Relaxed crystal structures

ScAl3 (Pm-3m), relaxed in r2SCAN:
{"group": "Pm-3m", "cell": {"a": 4.086}, "sites": [["Sc", "1a", 0, 0, 0], ["Al", "3c", 0, 0.5, 0.5]]}

LuAl3 (Pm-3m), relaxed in r2SCAN:
{"group": "Pm-3m", "cell": {"a": 4.159}, "sites": [["Lu", "1a", 0, 0, 0], ["Al", "3c", 0, 0.5, 0.5]]}

YbAl3 (Pm-3m), relaxed in r2SCAN:
{"group": "Pm-3m", "cell": {"a": 4.198}, "sites": [["Yb", "1a", 0, 0, 0], ["Al", "3c", 0, 0.5, 0.5]]}
